Relaxed structures: LiNb4O6

One point defect at a time was put into LiNb4O6: Nb vacancy (site 1 of 3); Li-on-Nb antisite (site 3 of 3). The perfect cell has 33 atoms. Its lattice was held, and the atoms relaxed.

LiNb4O6 (Pmmm), relaxed in r2SCAN:
{"group": "Pmmm", "cell": {"a": 4.118, "b": 4.157, "c": 8.24}, "sites": [["Li", "1a", 0, 0, 0], ["Nb", "1c", 0, 0, 0.5], ["Nb", "1h", 0.5, 0.5, 0.5], ["Nb", "2r", 0, 0.5, 0.2437], ["O", "1d", 0.5, 0, 0.5], ["O", "1e", 0, 0.5, 0], ["O", "2q", 0, 0, 0.2416], ["O", "2t", 0.5, 0.5, 0.2479]]}

LiNb4O6 (Pmmm), relaxed in PBEsol:
{"group": "Pmmm", "cell": {"a": 4.103, "b": 4.139, "c": 8.196}, "sites": [["Li", "1a", 0, 0, 0], ["Nb", "1c", 0, 0, 0.5], ["Nb", "1h", 0.5, 0.5, 0.5], ["Nb", "2r", 0, 0.5, 0.2441], ["O", "1d", 0.5, 0, 0.5], ["O", "1e", 0, 0.5, 0], ["O", "2q", 0, 0, 0.2423], ["O", "2t", 0.5, 0.5, 0.2478]]}

A neutral Nb vacancy (site 1 of 3) in LiNb4O6 (Pmmm), 33-atom cell, relaxed in r2SCAN:
{"group": "P2/m", "cell": {"a": 5.852, "b": 8.24, "c": 9.226, "beta": 107.95}, "sites": [["Li", "1d", 0.5, 0, 0], ["Li", "2m", 0.1726, 0, 0.3387], ["Nb", "1b", 0, 0.5, 0], ["Nb", "2l", 0.5, 0.2466, 0.5], ["Nb", "2n", 0.1594, 0.5, 0.3331], ["Nb", "2n", 0.3526, 0.5, 0.6704], ["Nb", "4o", 0.1797, 0.2378, 0.8414], ["O", "1f", 0, 0.5, 0.5], ["O", "1g", 0.5, 0, 0.5], ["O", "2i", 0, 0.2454, 0], ["O", "2j", 0.5, 0.2298, 0], ["O", "2m", 0.1522, 0, 0.8313], ["O", "2n", 0.3268, 0.5, 0.1641], ["O", "4o", 0.1598, 0.2428, 0.3338], ["O", "4o", 0.3395, 0.2486, 0.6726]]}

A neutral Nb vacancy (site 1 of 3) in LiNb4O6 (Pmmm), 33-atom cell, relaxed in PBEsol:
{"group": "P2/m", "cell": {"a": 5.828, "b": 8.196, "c": 9.19, "beta": 107.98}, "sites": [["Li", "1d", 0.5, 0, 0], ["Li", "2m", 0.1709, 0, 0.3376], ["Nb", "1b", 0, 0.5, 0], ["Nb", "2l", 0.5, 0.2464, 0.5], ["Nb", "2n", 0.1588, 0.5, 0.3324], ["Nb", "2n", 0.3511, 0.5, 0.6712], ["Nb", "4o", 0.1798, 0.2391, 0.8413], ["O", "1f", 0, 0.5, 0.5], ["O", "1g", 0.5, 0, 0.5], ["O", "2i", 0, 0.2457, 0], ["O", "2j", 0.5, 0.2324, 0], ["O", "2m", 0.1548, 0, 0.8318], ["O", "2n", 0.3278, 0.5, 0.1645], ["O", "4o", 0.1606, 0.2434, 0.3339], ["O", "4o", 0.339, 0.2482, 0.6715]]}

A neutral Li-on-Nb antisite (site 3 of 3) in LiNb4O6 (Pmmm), 33-atom cell, relaxed in r2SCAN:
33
Lattice="4.1571 0 4.1182 0 8.2401 0 -4.1571 0 8.2364" pbc="T T T"
Li 0.18 0.095 0.295
O -0.116 2.067 0.302
Nb -0.039 4.152 0.273
O 0.009 6.283 0.274
O -0.003 4.091 2.338
O 2.068 6.196 2.32
Nb 2.089 4.11 2.355
O 2.044 2.156 2.481
Nb -2.109 1.847 4.4
Nb 2.109 1.847 4.398
O 0 2.006 4.399
Nb 0 4.173 4.399
Nb -2.097 6.145 4.409
Nb 2.097 6.145 4.389
O 0 6.247 4.399
O -2.055 8.225 4.377
Li 0 8.18 4.399
O 2.055 8.225 4.42
O -2.044 2.156 6.316
Nb -2.089 4.11 6.442
O 2.079 2.117 6.458
O 0.003 4.091 6.459
Nb 2.079 4.188 6.458
O -2.068 6.196 6.477
O 2.079 6.228 6.458
Li -0.18 0.095 8.503
Li -2.079 1.772 8.517
O 0.116 2.067 8.495
Nb 0.039 4.152 8.524
Nb -2.079 6.298 8.517
O -0.009 6.283 8.523
O -2.079 8.181 8.517
O 0 4.08 10.576

A neutral Li-on-Nb antisite (site 3 of 3) in LiNb4O6 (Pmmm), 33-atom cell, relaxed in PBEsol:
33
Lattice="4.1392 0 4.1027 0 8.1965 0 -4.1392 0 8.2054" pbc="T T T"
Li 0.167 0.096 0.282
O -0.091 2.057 0.299
Nb -0.037 4.11 0.272
O 0.009 6.236 0.273
O -0.003 4.076 2.33
O 2.059 6.164 2.315
Nb 2.081 4.077 2.352
O 2.038 2.132 2.45
Nb -2.099 1.87 4.383
Nb 2.099 1.87 4.381
O 0 1.996 4.382
Nb 0 4.141 4.382
Nb -2.09 6.124 4.394
Nb 2.09 6.124 4.37
O 0 6.212 4.382
O -2.064 8.187 4.369
Li 0 8.152 4.382
O 2.064 8.187 4.395
O -2.038 2.132 6.314
O 2.07 2.094 6.433
Nb -2.081 4.077 6.412
O 0.003 4.076 6.434
Nb 2.07 4.16 6.433
O -2.059 6.164 6.449
O 2.07 6.196 6.433
Li -0.167 0.096 8.483
Li -2.07 1.775 8.485
O 0.091 2.057 8.466
Nb 0.037 4.11 8.493
O -0.009 6.236 8.491
Nb -2.07 6.257 8.485
O -2.07 8.132 8.485
O 0 4.065 10.536
